Relaxed crystal structures

Pt2GaB2 (P63/mmc), relaxed in r2SCAN:
{"group": "P6_3/mmc", "cell": {"a": 3.122, "c": 15.808}, "sites": [["Pt", "4f", "1/3", "2/3", 0.1241], ["Ga", "2b", 0, 0, 0.25], ["B", "4e", 0, 0, 0.0534]]}

Pt2GaB2 (Cmmm), relaxed in r2SCAN:
{"group": "Cmmm", "cell": {"a": 3.178, "b": 14.068, "c": 2.835}, "sites": [["Pt", "4j", 0, 0.3921, 0.5], ["B", "4i", 0, 0.2694, 0], ["Ga", "2a", 0, 0, 0]]}

Mo2GaB2 (Cmmm), no spin, relaxed in r2SCAN:
{"group": "Cmmm", "cell": {"a": 3.074, "b": 11.403, "c": 3.156}, "sites": [["Mo", "4j", 0, 0.3578, 0.5], ["B", "4i", 0, 0.2091, 0], ["Ga", "2a", 0, 0, 0]]}

Pt2GaB2 (P-3m1), relaxed in r2SCAN:
{"group": "P-3m1", "cell": {"a": 3.125, "c": 7.499}, "sites": [["Ga", "1a", 0, 0, 0], ["Pt", "2d", "1/3", "2/3", 0.2816], ["B", "2d", "1/3", "2/3", 0.5685]]}

Pt2GaB2 (R-3), relaxed in r2SCAN:
{"group": "R-3", "cell": {"a": 12.233, "c": 8.758}, "sites": [["Pt", "18f", 0.1509, 0.1201, 0.3737], ["Pt", "18f", 0.0554, 0.3316, 0.0918], ["B", "18f", 0.0877, 0.0768, 0.1488], ["B", "18f", 0.0211, 0.1477, 0.0358], ["Ga", "9e", 0.5, 0, 0], ["Ga", "9d", 0.5, 0, 0.5]]}

Pt2GaB2 (P-1), relaxed in r2SCAN:
{"group": "P-1", "cell": {"a": 4.802, "b": 4.827, "c": 36.317, "alpha": 86.24, "beta": 90.7, "gamma": 120.5}, "sites": [["B", "2i", 0.948, 0.0351, 0.0202], ["B", "2i", 0.9502, 0.3932, 0.0202], ["B", "2i", 0.5899, 0.0351, 0.0203], ["B", "2i", 0.6279, 0.3374, 0.0495], ["B", "2i", 0.6209, 0.7398, 0.0495], ["B", "2i", 0.2215, 0.3338, 0.0493], ["B", "2i", 0.0143, 0.9244, 0.066], ["B", "2i", 0.025, 0.5253, 0.0659], ["B", "2i", 0.4201, 0.9316, 0.066], ["B", "2i", 0.707, 0.2401, 0.0951], ["B", "2i", 0.6791, 0.8692, 0.0953], ["B", "2i", 0.0534, 0.2181, 0.0952], ["Pt", "2i", 0.1591, 0.088, 0.148], ["Pt", "2i", 0.7957, 0.3973, 0.1491], ["Pt", "2i", 0.4921, 0.7259, 0.15], ["Ga", "2i", 0.8182, 0.035, 0.2057], ["Ga", "2i", 0.1568, 0.723, 0.212], ["Pt", "2i", 0.5084, 0.3847, 0.2195], ["Ga", "2i", 0.6338, 0.6553, 0.2797], ["Pt", "2i", 0.2982, -0.0592, 0.2829], ["Pt", "2i", -0.0253, 0.2866, 0.265], ["Ga", "2i", 0.1351, 0.1401, 0.3356], ["Pt", "2i", 0.7993, 0.4209, 0.3328], ["Pt", "2i", 0.4644, 0.7439, 0.3496], ["Ga", "2i", 0.3166, 0.4091, 0.4087], ["Pt", "2i", 0.6428, 0.118, 0.4102], ["Pt", "2i", -0.0257, 0.7949, 0.3942], ["Ga", "2i", 0.8452, 0.9171, 0.4631], ["Pt", "2i", 0.4658, 0.2517, 0.4776], ["Pt", "2i", 0.1405, 0.5953, 0.4614]]}

Pt2GaB2 (P21), relaxed in r2SCAN:
{"group": "P2_1", "cell": {"a": 5.039, "b": 4.798, "c": 40.763, "beta": 88.82}, "sites": [["B", "2a", 0.5921, -0.0345, 0.0429], ["B", "2a", 0.9187, -0.041, 0.0448], ["B", "2a", 0.411, 0.1511, 0.0741], ["B", "2a", 0.4175, 0.771, 0.072], ["B", "2a", 0.0904, 0.1483, 0.0154], ["B", "2a", 0.096, 0.7922, 0.0131], ["B", "2a", 0.1155, -0.058, 0.0818], ["B", "2a", 0.3983, -0.0244, 0.0058], ["B", "2a", 0.3962, 0.2644, 0.0324], ["B", "2a", 0.4072, 0.6676, 0.0294], ["B", "2a", 0.0983, 0.2566, 0.0579], ["B", "2a", 0.1141, 0.6639, 0.0534], ["B", "2a", 0.9176, 0.4842, 0.0882], ["B", "2a", 0.371, 0.6352, 0.1548], ["B", "2a", 0.831, 0.0849, 0.1951], ["B", "2a", 0.3733, 0.5614, 0.231], ["Pt", "2a", 0.5466, 0.4659, 0.1069], ["Pt", "2a", 0.0389, 0.7346, 0.126], ["Pt", "2a", 0.6147, 0.9987, 0.1519], ["Pt", "2a", 0.1283, 0.243, 0.1596], ["Pt", "2a", 0.6283, 0.4765, 0.1908], ["Pt", "2a", 0.1227, 0.7556, 0.1963], ["Pt", "2a", 0.6431, 0.8888, 0.2393], ["Pt", "2a", 0.0658, 0.2706, 0.2337], ["Pt", "2a", 0.4424, 0.433, 0.2795], ["Ga", "2a", 0.9328, 0.6171, 0.2773], ["Ga", "2a", 0.4244, 0.9405, 0.2988], ["Pt", "2a", 0.9277, 0.1143, 0.3006], ["Pt", "2a", 0.1264, 0.6226, 0.3375], ["Ga", "2a", 0.6271, 0.4307, 0.3387], ["Ga", "2a", 0.1151, 0.1157, 0.3604], ["Pt", "2a", 0.6249, 0.923, 0.3614], ["Pt", "2a", 0.4156, 0.4208, 0.3972], ["Ga", "2a", 0.9262, 0.6164, 0.3984], ["Ga", "2a", 0.4225, 0.9288, 0.4209], ["Pt", "2a", 0.912, 0.1228, 0.4217], ["Pt", "2a", 0.1096, 0.6219, 0.4576], ["Ga", "2a", 0.5981, 0.4282, 0.4584], ["Ga", "2a", 0.0941, 0.1148, 0.4813], ["Pt", "2a", 0.6042, 0.9211, 0.482]]}

Pt2GaB2 (Pmmn), relaxed in r2SCAN:
{"group": "Pmmn", "origin": 2, "cell": {"a": 4.407, "b": 3.276, "c": 8.613}, "sites": [["Pt", "2a", 0.25, 0.25, 0.8069], ["Pt", "2a", 0.25, 0.25, 0.3461], ["Ga", "2b", 0.25, 0.75, 0.0371], ["B", "4f", 0.0473, 0.25, 0.5747]]}

Pt2GaB2 (C2/m), relaxed in r2SCAN:
{"group": "C2/m", "cell": {"a": 14.326, "b": 3.003, "c": 12.613, "beta": 116.62}, "sites": [["Pt", "4i", 0.0589, 0, 0.2706], ["Pt", "4i", 0.2775, 0, 0.2539], ["Pt", "4i", 0.3482, 0, 0.0743], ["Pt", "4i", 0.3944, 0, 0.5091], ["Ga", "4i", 0.0637, 0, 0.6377], ["Ga", "4i", 0.2734, 0, 0.612], ["B", "4i", 0.1022, 0, 0.1282], ["B", "4i", 0.1786, 0, 0.0594], ["B", "4i", 0.4281, 0, 0.9645], ["B", "4i", 0.48, 0, 0.8694]]}
